Relaxed structures: amorphous SiO2/HfO2 with an oxide layer of 75% Ra and 25% Po

Each slab has the added oxide between SiO2 below and HfO2 above. Learned potentials melted, quenched and relaxed it. DFT then relaxed only its middle, for up to 12 steps.

A slab (Hf24O106Po2Ra6Si24), relaxed in r2SCAN:
162
Lattice="10.5 0 0 0 10.5 0 0 0 30" pbc="T T F"
O 8.869 8.301 5.35
O 10.175 5.834 5.471
O 0.759 0.532 5.607
O 6.502 7.397 5.597
O 6.655 10.052 5.6
O 6.299 2.237 5.736
O 0.396 3.266 5.653
O 8.28 4 5.751
O 0.887 8.255 5.912
Si 10.03 7.358 6.037
Si 7.415 8.677 5.994
Si 9.808 4.388 6.145
O 5.803 4.938 6.149
Si 6.811 3.659 6.343
Si 0.844 1.93 6.458
Si 6.358 0.833 6.581
Si 0.954 9.727 6.593
Si 6.037 6.415 6.792
O 2.39 1.992 7.021
O 4.859 0.7 7.297
O 2.43 9.941 7.261
O 4.779 7.23 7.434
O 7.738 0.859 7.479
O 9.678 7.114 7.601
O 7.6 8.695 7.636
O 10.159 9.803 7.615
Si 3.263 0.778 7.731
O 10.222 1.77 7.657
O 9.866 4.404 7.76
O 6.827 3.411 7.939
O 7.197 6.24 7.951
Si 9.21 0.554 8.127
Si 8.287 7.394 8.369
O 2.878 5.903 8.501
O 4.265 3.652 8.758
Si 3.914 7.117 8.777
Si 5.829 3.449 9.181
O 2.873 8.307 9.18
O 1.596 3.741 9.269
Si 10.493 4.157 9.252
O 3.172 0.902 9.37
Si 3.021 4.502 9.354
O 9.014 0.528 9.697
O 8.423 7.73 9.912
O 6.028 2.143 10.058
O 9.597 3.088 10.087
O 6.217 4.72 10.085
O 10.497 5.558 10.076
O 4.906 6.964 10.098
O 0.316 8.928 10.31
Si 1.893 8.508 10.466
Si 9.199 1.687 10.817
O 3.651 4.853 10.86
Si 5.137 5.566 10.928
Si 3.246 0.675 10.991
Si 9.395 8.426 11.036
O 1.843 7.104 11.312
O 2.655 9.672 11.32
O 4.791 0.724 11.531
Si 0.49 6.137 11.519
Si 6.175 1.745 11.649
O 7.834 1.71 11.672
O 10.357 1.179 11.79
O 2.385 1.704 11.915
O 8.48 9.376 11.94
O 9.874 7.212 11.994
O 5.939 5.676 12.346
Po 6.255 8.886 12.457
O 0.718 5.061 12.643
O 5.872 3.022 12.659
Si 1.043 1.495 12.873
O 6.41 0.475 13.227
O 4.598 7.897 13.213
Si 6.607 4.405 13.269
O 8.207 4.299 13.405
O 0.487 2.693 13.8
O 1.134 0.216 13.858
Ra 2.026 8.204 14.097
O 7.007 8.248 14.137
Hf 10.123 4.559 14.302
Ra 9.003 0.272 14.49
O 5.878 4.74 14.663
O 10.198 6.529 14.679
O 3.797 0.211 14.784
Po 5.384 1.253 14.867
Hf 5.294 6.832 14.87
O 3.441 6.15 15.312
O 1.087 4.2 15.986
O 6.639 0.292 16.089
O 4.916 8.342 16.058
O 9.022 4.798 16.201
O 7.024 6.764 16.299
O 8.781 8.831 16.348
Ra 1.866 1.294 16.388
Hf 9.338 6.924 16.449
O 9.696 1.98 16.725
Hf 6.74 8.752 16.718
Hf 2.241 5.642 16.846
O 0.957 7.116 16.963
Ra 6.299 4.203 17.236
Hf 10.049 3.673 17.529
O 3.932 5.425 18.083
O 1.318 10.377 18.417
O 4.394 0.748 18.532
O 1.154 4.803 18.476
O 9.003 6.821 18.556
O 6.405 8.957 18.608
O 8.433 4.055 18.791
Ra 8.136 1.113 19.396
O 0.152 2.527 19.386
Hf 4.756 9.591 19.541
O 5.695 3.18 19.606
O 3.795 7.823 19.636
Ra 0.907 7.941 19.761
Hf 8.327 5.653 19.927
Hf 4.431 6.025 19.917
Hf 1.244 0.859 20.045
O 2.628 2.565 20.169
Hf 4.525 1.88 20.259
Hf 1.235 4.028 20.268
O 6.374 5.742 20.414
O 5.964 0.216 20.67
O 2.809 5.259 20.725
O 10.109 10.423 20.694
O 3.024 10.453 20.699
O 10.074 5.197 20.754
O 1.145 1.415 22.332
O 4.649 1.41 22.331
O 8.153 1.414 22.335
O 1.149 6.666 22.344
O 4.651 6.661 22.34
O 8.156 6.663 22.339
O 1.152 4.138 22.539
O 4.648 4.134 22.529
O 8.153 4.137 22.534
O 1.153 9.385 22.531
O 4.654 9.383 22.526
O 8.157 9.386 22.529
Hf 2.903 0.001 22.811
Hf 6.405 0.001 22.814
Hf 9.904 0.005 22.817
Hf 2.901 5.252 22.827
Hf 6.401 5.252 22.82
Hf 9.903 5.255 22.828
Hf 1.15 2.663 23.922
Hf 4.649 2.663 23.917
Hf 8.151 2.665 23.921
Hf 1.153 7.919 23.926
Hf 4.654 7.917 23.921
Hf 8.155 7.917 23.922
O 2.899 1.37 24.282
O 6.4 1.37 24.287
O 9.901 1.372 24.292
O 6.397 3.812 24.344
O 2.903 6.624 24.298
O 6.406 6.621 24.292
O 9.902 6.625 24.302
O 2.906 9.066 24.345
O 6.404 9.064 24.343
O 9.904 9.068 24.349
O 2.902 3.811 24.354
O 9.9 3.814 24.354

A slab (Hf24O106Po2Ra6Si24), relaxed in r2SCAN:
162
Lattice="10.5 0 0 0 10.5 0 0 0 30" pbc="T T F"
O 4.819 0.511 5.322
O 2.461 5.691 5.485
O 5.513 8.206 5.473
O 2.208 0.648 5.649
O 7.657 6.452 5.627
O 1.726 8.403 5.588
O 7.354 10.024 5.589
O 10.147 10.12 5.562
O 3.628 3.132 5.676
O 5.112 5.533 5.662
O 10.402 6.494 5.855
Si 5.764 9.775 5.917
Si 3.611 1.467 5.998
Si 3.704 4.766 6.088
Si 6.106 6.777 6.065
Si 1.471 6.856 6.123
Si 1.202 9.896 6.068
Si 8.765 9.824 6.406
Si 8.962 6.721 6.597
O 8.879 8.307 7.002
O 5.441 9.821 7.524
O 8.666 0.412 7.596
O 3.866 1.414 7.599
O 8.414 3.063 7.744
O 3.632 4.993 7.709
O 1.766 6.825 7.732
O 6.324 6.992 7.671
O 1.096 9.805 7.672
O 8.94 5.704 7.877
Si 5.03 0.634 8.415
Si 7.987 1.631 8.393
O 6.371 1.542 8.466
Si 3.048 6.274 8.553
Si 8.961 4.293 8.674
O 4.09 7.516 8.752
O 0.865 1.489 9.002
O 0.04 3.918 9.034
Si 5.647 7.22 9.108
Si 0.897 10.39 9.16
Si 1.125 2.906 9.74
O 2.769 2.978 9.749
O 4.468 0.816 9.931
O 8.495 1.574 9.944
O 7.877 4.379 9.9
O 2.542 5.722 9.982
O 5.703 5.869 10.004
O 6.347 8.377 9.976
O 10.046 9.999 9.982
O 2.077 9.822 10.11
O 5.347 3.304 10.25
Si 4.067 2.333 10.481
Si 6.381 4.506 10.536
Si 9.06 0.394 10.906
O 0.748 2.992 11.28
O 0.4 6.447 11.29
O 8.377 7.31 11.273
Si 2.029 6.229 11.443
Si 7.184 8.43 11.387
O 7.845 9.938 11.391
O 2.784 7.714 11.601
Si 2.191 9.224 11.609
O 3.862 2.132 12.084
Si 9.518 6.525 12.101
O 6.473 4.609 12.161
O 9.533 1.053 12.326
O 0.773 9.177 12.384
O 9.014 5.034 12.522
O 3.233 10.106 12.491
O 2.442 5.427 12.733
O 6.323 8.344 12.713
Si 3.173 1.105 13.148
Po 10.489 2.698 13.129
Si 7.645 4.512 13.318
O 1.645 1.494 13.489
O 9.688 7.194 13.587
O 8.075 3.015 13.76
Ra 4.656 6.547 13.777
Ra 6.798 0.378 13.884
Po 0.646 8.311 14.309
O 4.071 1.006 14.491
O 7.154 5.371 14.58
O 9.773 9.701 14.702
O 0.044 2.477 15.434
Hf 10.143 0.582 16.075
O 2.971 7.202 16.146
O 8.163 1.174 16.223
O 0.054 7.325 16.201
O 5.001 9.269 16.157
O 1.681 0.514 16.361
O 1.556 4.57 16.419
Hf 3.669 0.384 16.461
Ra 8.394 3.902 16.524
Hf 1.631 2.732 17.061
O 3.606 2.186 17.196
Hf 1.429 6.339 17.184
Ra 8.022 7.787 17.218
Hf 4.116 8.062 17.555
O 9.636 9.96 17.65
O 10.275 2.074 18.007
Hf 8.201 0.859 18.238
O 3.441 9.827 18.209
O 5.553 6.927 18.311
O 7.125 2.532 18.635
O 2.577 7.134 18.733
O 7.055 9.836 18.722
O 0.229 5.976 18.904
O 1.821 3.257 18.951
O 7.842 5.96 19.369
Ra 0.993 9.517 19.567
O 8.965 1.134 20.145
Hf 0.23 2.659 20.063
Hf 5.946 6.11 20.119
O 4.057 5.377 20.248
Ra 3.929 2.311 20.275
O 8.958 8.175 20.32
O 9.141 3.928 20.494
Hf 2.193 5.966 20.453
Hf 9.515 6.141 20.47
Hf 7.547 2.687 20.604
Hf 7.474 9.455 20.64
O 1.169 1.204 20.959
O 6.302 4.229 21.02
O 6.218 7.919 21.011
O 6.455 0.878 21.073
O 1.036 4.447 21.059
O 0.953 7.422 21.077
O 2.44 2.591 22.685
O 7.693 2.591 22.703
O 2.436 6.09 22.684
O 7.688 6.095 22.702
O 2.442 9.604 22.686
O 7.697 9.601 22.703
O 5.167 2.593 22.895
O 10.411 2.591 22.889
O 5.162 6.095 22.889
O 10.408 6.09 22.886
O 5.168 9.596 22.894
O 10.413 9.593 22.891
Hf 1.028 0.843 23.171
Hf 6.282 0.844 23.188
Hf 1.024 4.341 23.169
Hf 6.278 4.344 23.185
Hf 1.023 7.842 23.167
Hf 6.277 7.844 23.186
Hf 3.687 2.593 24.276
Hf 8.945 2.589 24.286
Hf 3.686 6.093 24.273
Hf 8.942 6.089 24.285
Hf 3.69 9.596 24.274
Hf 8.947 9.591 24.286
O 2.397 0.848 24.646
O 2.393 4.344 24.642
O 2.394 7.845 24.636
O 4.837 0.843 24.708
O 7.651 0.843 24.664
O 10.094 0.84 24.706
O 4.833 4.346 24.703
O 7.647 4.342 24.659
O 10.09 4.34 24.703
O 4.832 7.843 24.704
O 7.647 7.844 24.659
O 10.09 7.838 24.701

A slab (Hf24O106Po2Ra6Si24), relaxed in r2SCAN:
162
Lattice="10.5 0 0 0 10.5 0 0 0 30" pbc="T T F"
O 9.397 2.346 5.256
O 0.727 4.237 5.29
O 8.346 4.826 5.263
O 1.41 1.772 5.726
Si 9.644 3.925 5.658
O 10.32 10.194 5.747
O 3.377 3.662 5.933
O 6.551 6.678 5.87
Si 10.37 1.303 6.042
Si 1.814 3.294 6.136
O 2.364 9.515 6.251
Si 7.235 5.285 6.38
O 6.019 4.172 6.524
O 4.699 8.564 6.475
Si 0.819 9.331 6.702
O 4.219 6.012 6.794
Si 4.443 4.417 6.917
Si 5.361 7.169 6.862
O 0.429 7.787 7.03
O 9.6 4.135 7.245
Si 3.451 9.07 7.379
O 9.992 1.498 7.623
O 1.483 3.366 7.734
O 7.773 5.666 7.889
O 2.749 7.837 8.217
O 0.869 9.965 8.202
O 4.112 3.984 8.442
Si 0.24 4.218 8.363
Si 1.226 7.245 8.378
O 5.928 7.349 8.389
O 4.053 10.207 8.382
O 0.948 5.666 8.475
Si 10.428 0.563 8.877
Si 7.028 6.405 9.075
O 8.798 0.2 9.266
O 6.137 0.56 9.532
O 3.587 1.732 9.623
O 7.614 2.743 9.591
Si 4.532 0.427 9.734
O 0.636 7.686 9.849
Si 7.63 1.113 9.876
Si 3.969 3.253 9.866
O 10.356 4.024 9.938
O 6.399 5.2 9.935
O 7.949 7.257 10.084
O 0.597 1.128 10.169
Si 6.759 3.753 10.536
O 5.307 3.12 10.787
O 2.922 3.982 10.846
O 2.944 7.779 10.902
O 5.672 7.914 11.134
Si 1.38 7.501 11.266
O 4.233 10.412 11.27
O 7.744 1.106 11.507
Si 0.13 4.539 11.461
Si 7.246 7.71 11.468
O 1.456 5.744 11.678
Si 4.246 7.55 11.814
O 9.479 5.597 11.911
O 7.432 4.013 11.986
O 8.009 9.021 11.97
Si 2.95 4.899 12.185
O 4.166 5.981 12.192
O 0.827 8.332 12.474
Ra 1.185 0.813 12.581
O 0.327 3.425 12.551
Si 7.656 10.441 12.62
O 7.296 6.63 12.677
Si 8.145 5.256 12.775
Si 4.556 10.117 12.86
O 4.114 8.548 13.082
O 6.135 10.33 13.179
O 2.933 4.213 13.595
O 8.653 0.359 13.795
O 3.828 0.543 13.938
Po 8.045 2.472 14.338
O 8.355 4.763 14.279
Po 9.85 8.355 14.368
O 0.495 9.775 15.111
Ra 0.897 4.311 15.242
O 0.364 6.898 15.225
O 6.309 2.129 15.391
O 5.15 9.037 15.607
O 9.424 2.519 15.682
Hf 5.066 0.484 15.79
O 8.414 8.425 15.924
Ra 4.783 4.39 16.287
Ra 2.509 8.484 16.36
O 3.457 0.822 16.805
Hf 6.659 8.36 16.791
O 6.165 6.473 16.887
O 2.521 5.704 17.115
O 6.376 10.463 17.351
Ra 9.8 0.715 17.647
Ra 9.629 6.212 17.729
O 1.277 2.521 18.47
O 7.661 4.806 18.554
O 7.602 7.83 18.601
O 4.653 2.444 18.651
O 1.198 7.457 18.729
O 4.521 7.661 18.71
Hf 2.83 1.226 18.78
O 7.834 2.065 18.837
O 4.599 5.068 18.808
Hf 2.887 6.268 18.983
O 1.652 10.138 18.977
Hf 6.294 6.11 19.092
Hf 6.144 1.042 19.163
O 4.273 10.494 19.554
O 9.913 4.577 19.831
O 9.647 9.767 19.803
Hf 8.112 3.547 20.176
Hf 0.876 8.706 20.233
Hf 0.899 3.382 20.291
Hf 4.539 3.65 20.342
O 2.554 4.749 20.251
O 6.572 9.931 20.3
Hf 8.152 8.668 20.382
Hf 4.704 8.774 20.374
O 6.301 4.701 20.627
O 2.817 2.167 20.703
O 6.132 2.204 20.828
O 9.788 2.239 20.829
O 6.275 7.404 20.798
O 9.772 7.441 20.817
O 2.835 7.752 20.75
O 1.022 3.397 22.439
O 4.528 3.393 22.437
O 8.028 3.395 22.438
O 4.527 8.645 22.449
O 1.02 8.649 22.452
O 8.028 8.647 22.451
O 1.029 0.869 22.638
O 4.529 0.867 22.635
O 8.03 0.867 22.638
O 1.03 6.122 22.645
O 4.53 6.12 22.641
O 8.031 6.12 22.643
Hf 2.779 1.983 22.921
Hf 6.281 1.982 22.921
Hf 9.779 1.985 22.923
Hf 2.779 7.235 22.935
Hf 6.281 7.234 22.934
Hf 9.779 7.238 22.938
Hf 1.03 4.646 24.027
Hf 4.53 4.644 24.023
Hf 8.031 4.644 24.026
Hf 1.028 9.902 24.033
Hf 4.529 9.9 24.03
Hf 8.029 9.9 24.032
O 2.778 3.352 24.391
O 6.279 3.351 24.393
O 9.778 3.352 24.398
O 2.776 8.606 24.405
O 6.278 8.605 24.406
O 9.777 8.606 24.413
O 2.78 0.547 24.451
O 6.278 0.547 24.452
O 9.78 0.549 24.454
O 2.783 5.792 24.457
O 6.28 5.791 24.456
O 9.781 5.793 24.459

A slab (Hf24O106Po2Ra6Si24), relaxed in r2SCAN:
162
Lattice="10.5 0 0 0 10.5 0 0 0 30" pbc="T T F"
O 9.19 0.723 5.21
O 6.332 1.3 5.189
O 3.861 0.31 5.352
O 1.359 10.039 5.435
O 3.289 8.157 5.616
O 3.444 5.372 5.768
Si 7.74 1.018 5.963
Si 4.929 1.329 6.043
Si 2.856 9.693 5.998
Si 10.483 0.13 6.081
O 4.402 2.863 6.123
Si 3.821 6.833 6.395
O 5.456 6.79 6.412
Si 3.469 4.04 6.718
O 7.414 4.981 6.682
O 7.447 10.14 6.745
O 1.947 3.514 6.768
O 8.003 7.577 6.778
O 7.867 2.301 6.95
O 9.841 3.925 6.916
O 0.426 1.409 6.951
O 9.927 9.384 6.954
Si 6.879 6.454 7.107
Si 0.567 2.962 7.342
Si 8.284 3.799 7.378
Si 8.409 9.022 7.383
O 5.157 0.792 7.576
O 3.045 9.826 7.628
O 3.082 6.84 7.873
O 3.98 4.497 8.223
O 5.314 8.679 8.396
Si 4.472 10.071 8.402
O 6.716 6.516 8.726
O 0.556 2.949 8.96
O 8.104 3.951 8.969
O 8.279 9.181 8.975
Si 3.034 6.616 9.502
Si 5.85 7.632 9.539
Si 3.974 3.885 9.696
O 3.033 2.604 9.873
O 1.636 7.263 10.017
O 4.306 10.359 9.989
O 5.499 3.569 10.069
Si 1.427 2.495 10.242
O 4.429 7.175 10.18
Si 7.14 3.728 10.282
O 3.121 5.156 10.337
O 1.125 0.898 10.426
Si 8.268 8.927 10.552
O 6.853 8.106 10.734
O 7.675 2.307 10.869
O 9.616 8.082 10.925
O 7.257 4.972 11.257
Si 0.7 7.796 11.259
O 8.129 10.278 11.403
O 1.132 3.246 11.628
Si 4.49 10.453 11.613
O 1.423 9.141 11.747
Si 1.534 0.239 11.844
O 5.731 0.938 11.936
Si 7.343 1.122 11.948
O 3.1 0.599 12.19
O 4.707 9.058 12.38
O 0.811 6.735 12.454
Po 9.988 2.61 13.03
Po 7.745 6.08 13.014
O 0.638 0.757 13.072
O 9.695 4.805 13.077
Ra 3.635 5.691 13.147
O 7.945 1.556 13.367
Si 0.125 5.987 13.798
O 6.168 7.407 13.85
Si 5.09 8.645 13.985
O 6.878 4.771 14.161
O 9.405 6.849 14.452
O 3.73 7.911 14.543
O 1.401 5.579 14.648
O 5.471 9.933 14.828
O 0.084 2.812 14.897
Ra 2.473 10.473 15.141
Ra 6.508 1.933 15.867
Ra 7.104 6.19 16.491
O 4.021 1.671 16.555
O 8.953 1.179 16.759
Ra 2.606 6.724 16.768
Hf 10.124 2.612 16.89
O 4.996 4.855 17.212
O 1.617 9.205 17.207
O 1.514 1.785 17.259
O 8.774 4.06 17.253
Si 3.039 1.702 17.783
Ra 8.54 9.518 18.085
O 3.387 0.394 18.817
O 6.348 0.38 18.836
O 3.212 2.881 18.944
O 6.442 8.121 18.944
O 6.95 5.526 19.005
O 10.335 2.861 19.078
O 6.758 3.029 19.095
Hf 5.139 4.426 19.101
O 3.084 5.423 19.125
O 10.415 5.429 19.095
O 0.011 8.191 19.117
O 3.406 8.195 19.1
Hf 1.668 9.313 19.153
Hf 8.55 4.261 19.346
Hf 5.057 9.487 19.482
Hf 1.488 4.345 19.683
O 1.31 0.493 20.291
O 8.598 0.558 20.294
Hf 6.769 1.561 20.469
Hf 6.87 6.936 20.591
Hf 3.367 1.633 20.7
Hf 10.186 1.609 20.695
O 5.078 5.775 20.671
Hf 3.306 6.836 20.692
Hf 10.243 6.947 20.652
O 8.588 5.705 20.811
O 4.976 0.411 20.965
O 4.899 2.97 20.975
O 1.604 2.935 21.134
O 8.539 3.003 21.063
O 1.518 5.71 21.094
O 8.52 8.179 21.093
O 1.661 8.252 21.082
O 5.051 8.257 21.139
O 3.288 1.827 22.755
O 6.79 1.826 22.754
O 10.291 1.826 22.753
O 3.289 7.076 22.758
O 6.787 7.078 22.758
O 10.292 7.077 22.757
O 6.79 4.349 22.948
O 10.289 4.348 22.946
O 3.292 9.601 22.947
O 10.289 9.598 22.948
O 3.289 4.349 22.95
O 6.788 9.598 22.951
Hf 1.538 3.23 23.238
Hf 5.039 3.231 23.238
Hf 8.539 3.23 23.238
Hf 1.54 8.481 23.241
Hf 5.038 8.479 23.244
Hf 8.539 8.48 23.242
Hf 3.291 0.565 24.336
Hf 6.79 0.564 24.337
Hf 10.29 0.565 24.334
Hf 3.288 5.814 24.339
Hf 6.789 5.814 24.337
Hf 10.29 5.814 24.336
O 5.04 1.849 24.706
O 1.538 1.854 24.711
O 8.539 1.85 24.707
O 1.539 7.105 24.714
O 5.036 7.1 24.713
O 8.539 7.101 24.711
O 1.536 4.663 24.765
O 5.04 4.659 24.767
O 8.54 4.661 24.765
O 1.54 9.915 24.764
O 5.038 9.908 24.773
O 8.54 9.911 24.769

A slab (Hf24O106Po2Ra6Si24), relaxed in r2SCAN:
162
Lattice="10.5 0 0 0 10.5 0 0 0 30" pbc="T T F"
O 3.067 4.83 5.252
O 4.667 7.1 5.32
O 5.625 4.54 5.372
O 2.52 8.545 5.447
O 5.421 1.825 5.633
O 1.335 2.779 5.662
O 0.708 10.421 5.705
Si 4.436 5.567 5.766
O 0.04 7.7 5.782
O 4.965 9.688 5.765
O 9.241 5.176 5.893
O 7.597 3.036 6.131
Si 4.02 8.399 6.056
O 3.071 0.876 6.153
Si 5.995 3.208 6.237
Si 1.106 8.886 6.165
Si 1.522 1.25 6.268
Si 2.011 4.146 6.294
Si 4.64 0.647 6.399
Si 10.241 6.297 6.56
O 1.077 5.396 6.748
Si 8.636 4.002 6.862
O 4.352 5.691 7.387
O 9.753 3.099 7.603
O 2.792 3.655 7.647
O 3.855 8.33 7.686
O 1.115 1.322 7.813
O 5.402 3.393 7.761
O 1.316 8.785 7.791
O 5.012 0.699 7.983
O 7.817 4.798 8.018
O 9.558 6.74 7.979
Si 4.153 4.334 8.246
Si 10.461 2.067 8.621
Si 2.661 8.774 8.709
Si 8.626 5.834 8.948
O 9.238 0.998 9.039
Si 5.09 0.065 9.425
O 6.714 10.097 9.37
O 7.488 6.784 9.615
O 3.599 9.867 9.567
O 4.309 4.453 9.828
O 2.221 7.753 9.847
Si 8.188 0.097 9.901
O 0.442 2.844 9.966
O 9.409 4.974 10.04
O 8.999 9.272 10.34
O 5.127 1.061 10.727
Si 0.157 4.255 10.786
O 1.489 5.168 10.761
O 0.175 7.232 11.031
Si 1.888 6.756 11.112
Si 6.933 6.954 11.111
O 7.778 1.006 11.236
Si 4.471 5.145 11.296
O 3.575 6.449 11.341
O 5.959 8.229 11.353
Si 9.562 8.261 11.458
O 6.069 5.646 11.566
Si 6.251 1.091 11.879
O 8.285 7.309 11.998
O 10.158 3.985 12.313
O 4.134 4.135 12.497
O 10.086 9.194 12.682
O 6.278 2.362 12.841
O 1.812 7.139 12.797
Si 5.523 8.825 12.801
O 3.919 8.882 12.911
O 6.128 10.323 12.896
Ra 8.814 2.131 13.611
Si 2.819 8.003 13.741
Po 9.814 5.902 13.803
Hf 4.719 3.05 14.08
O 6.186 8.057 14.08
Si 0.157 9.169 14.207
O 1.798 9.133 14.393
O 7.91 5.606 14.518
O 3.942 1.442 14.701
Po 5.778 6.082 14.704
O 10.154 0.039 14.878
O 3.603 7.212 14.909
O 10.111 7.798 14.961
O 10.434 4.59 15.137
O 6.079 3.624 15.471
Ra 1.445 2.217 15.616
O 3.556 4.082 15.56
Ra 4.888 10.002 16.385
O 5.86 6.341 16.625
Hf 4.63 3.347 17.115
Ra 8.6 4.229 17.125
Ra 9.424 9.409 17.257
Ra 2.587 6.404 17.437
O 9.831 1.802 17.479
O 5.925 1.889 17.616
O 3.103 2.077 17.574
O 7.01 8.752 17.563
Hf 6.282 7.275 18.518
O 4.484 4.716 18.55
O 0.666 5.172 18.584
O 4.39 7.88 18.729
O 7.658 5.838 18.947
O 0.965 0.05 19.024
O 4.371 0.041 19.098
O 7.939 0.588 19.309
Hf 2.662 1.314 19.42
Hf 9.867 1.607 19.412
Hf 6.009 1.475 19.583
O 9.224 3.425 19.861
O 1.176 2.568 19.973
O 9.572 8.552 20.012
O 4.145 2.423 20.217
O 6.515 3.266 20.222
O 6.365 8.305 20.332
Hf 0.719 4.541 20.369
O 2.435 8.173 20.434
Hf 4.277 9.058 20.467
Hf 4.492 4.36 20.582
Hf 7.858 4.774 20.615
Hf 0.862 9.313 20.677
Hf 7.942 9.551 20.678
O 2.649 5.144 20.941
O 2.631 0.133 21.117
O 6.008 5.603 21.146
O 6.116 0.203 21.161
O 9.721 0.338 21.162
O 9.656 5.603 21.173
O 0.881 4.27 22.765
O 4.378 4.268 22.767
O 7.878 4.269 22.765
O 0.88 9.52 22.764
O 4.378 9.519 22.765
O 7.88 9.52 22.762
O 0.881 1.547 22.958
O 4.38 1.546 22.959
O 7.88 1.546 22.958
O 0.881 6.797 22.959
O 4.38 6.795 22.962
O 7.881 6.796 22.958
Hf 2.63 0.433 23.249
Hf 6.129 0.433 23.248
Hf 9.63 0.434 23.247
Hf 6.13 5.682 23.25
Hf 9.631 5.683 23.249
Hf 2.629 5.683 23.251
Hf 0.881 3.018 24.348
Hf 4.38 3.018 24.349
Hf 7.88 3.018 24.349
Hf 0.88 8.27 24.349
Hf 4.381 8.269 24.349
Hf 7.881 8.269 24.346
O 2.627 4.313 24.725
O 6.13 4.314 24.724
O 9.63 4.312 24.722
O 2.628 9.564 24.722
O 6.131 9.564 24.721
O 9.628 9.563 24.719
O 2.631 1.871 24.773
O 6.13 1.873 24.773
O 9.63 1.871 24.772
O 2.63 7.122 24.774
O 6.132 7.124 24.772
O 9.63 7.122 24.773

A slab (Hf24O106Po2Ra6Si24), relaxed in r2SCAN:
162
Lattice="10.5 0 0 0 10.5 0 0 0 30" pbc="T T F"
O 4.816 9.271 5.324
O 5.303 1.534 5.451
O 2.946 6.941 5.547
O 7.318 10.379 5.535
O 1.127 8.597 5.638
O 5.71 4.229 5.751
Si 5.718 0.02 5.898
O 1.994 0.681 5.968
O 5.503 6.865 6.032
Si 4.252 7.87 6.04
O 0.053 6.23 6.115
Si 1.434 7.113 6.233
O 9.991 10.393 6.241
Si 5.011 2.874 6.333
O 3.381 3.003 6.298
O 7.854 5.862 6.25
O 0.699 2.908 6.408
Si 8.499 0.38 6.548
O 8.59 2.023 6.525
Si 6.28 5.552 6.539
Si 1.025 9.971 6.467
Si 2.096 2.129 6.724
Si 9.253 5.872 7.082
Si 9.8 2.844 7.255
O 5.594 0.103 7.521
O 3.852 8.416 7.507
O 9.397 4.352 7.621
O 5.571 2.79 7.877
O 1.685 7.072 7.853
O 1.512 9.627 7.997
O 8.112 10.235 7.991
O 6.005 5.307 8.14
O 2.183 1.842 8.328
O 9.069 6.907 8.346
Si 2.499 8.381 8.389
O 10.091 1.973 8.591
Si 6.66 10.375 8.703
Si 5.738 3.947 9.016
O 6.28 8.861 9.163
Si 1.01 2.273 9.394
O 4.253 4.012 9.736
O 1.531 3.804 9.794
O 6.493 0.841 9.964
Si 8.932 6.7 9.993
O 2.814 8.316 9.959
O 6.823 3.833 10.185
O 9.11 5.137 10.432
O 8.943 2.46 10.646
Si 2.886 4.272 10.58
O 7.491 7.095 10.607
Si 6.247 8.09 10.568
O 1.105 1.413 10.749
O 9.946 7.712 10.747
O 4.985 7.11 10.768
Si 8.236 3.881 11.01
O 2.752 5.827 10.963
O 9.468 10.341 10.993
Si 3.422 7.284 11.069
Po 3.138 1.171 11.428
Si 6.343 0.407 11.54
Si 9.103 1.257 11.697
O 6.204 9.285 11.674
Si 9.979 8.99 11.784
O 1.077 9.23 11.918
O 2.983 3.262 11.955
O 5.101 1.175 12.176
O 7.626 0.906 12.35
O 3.263 8.021 12.503
O 8.145 3.875 12.626
O 9.862 1.888 12.98
O 2.796 0.134 13.148
Si 2.15 9.085 13.093
O 9.301 8.864 13.221
Si 8.915 3.003 13.842
O 2.389 5.692 13.998
Hf 3.002 3.826 14.277
O 1.64 8.527 14.444
O 4.849 3.258 14.602
O 8.025 2.032 14.806
O 1.716 2.565 14.79
O 9.633 3.949 14.882
Ra 5.37 0.549 15.086
Hf 3.412 6.999 15.142
Po 9.178 10.197 15.12
O 3.931 8.885 15.524
O 7.814 8.98 15.479
O 4.992 6.021 15.643
Ra 10.234 6.479 15.586
O 7.363 4.59 16.296
O 3.149 3.998 16.445
Hf 5.446 4.104 16.393
O 0.027 9.343 16.414
O 2.576 0.752 16.5
Hf 2.151 9.33 16.532
Hf 8.45 2.937 16.72
O 2.213 7.106 16.657
Hf 1.845 2.508 16.849
O 6.04 2.242 16.939
O 8.337 0.897 17.272
O 10.438 2.862 17.277
Ra 6.841 7.285 17.332
O 9.445 6.662 18.166
O 5.481 5.014 18.324
O 2.154 9.34 18.433
O 5.968 9.803 18.392
Hf 6.763 1.11 18.63
O 7.765 3.072 18.8
O 2.327 2.578 18.907
Ra 9.722 9.713 19.029
Ra 2.69 5.861 19.098
O 5.363 2.263 19.518
Hf 6.223 4.135 19.887
O 7.625 7.971 19.965
Ra 10.15 2.859 20.06
Hf 9.494 6.615 20.107
O 4.199 8.091 20.127
O 0.737 7.887 20.228
Hf 5.991 9.04 20.279
O 7.386 0.26 20.43
Hf 3.56 2.24 20.364
Hf 2.342 9.091 20.369
O 7.823 5.241 20.59
O 0.435 5.258 20.567
O 1.011 0.171 20.68
O 4.043 0.219 20.674
O 4.252 4.189 20.683
O 2.479 1.614 22.273
O 5.975 1.61 22.275
O 9.479 1.609 22.279
O 2.481 6.864 22.281
O 5.977 6.86 22.284
O 9.476 6.86 22.284
O 2.474 4.337 22.476
O 5.975 4.336 22.475
O 9.48 4.333 22.475
O 2.475 9.588 22.479
O 5.978 9.583 22.474
O 9.476 9.584 22.47
Hf 0.725 0.2 22.76
Hf 4.228 0.198 22.761
Hf 7.726 0.199 22.761
Hf 0.726 5.448 22.768
Hf 7.728 5.45 22.766
Hf 4.225 5.45 22.769
Hf 2.476 2.861 23.861
Hf 5.974 2.863 23.859
Hf 9.477 2.863 23.862
Hf 2.476 8.114 23.865
Hf 5.977 8.112 23.866
Hf 9.477 8.116 23.863
O 0.734 1.568 24.234
O 4.228 1.568 24.233
O 7.719 1.571 24.231
O 0.733 6.821 24.237
O 4.227 6.817 24.243
O 7.728 6.82 24.239
O 0.725 4.008 24.294
O 4.222 4.008 24.289
O 7.728 4.01 24.286
O 0.722 9.261 24.288
O 4.228 9.258 24.287
O 7.727 9.261 24.287
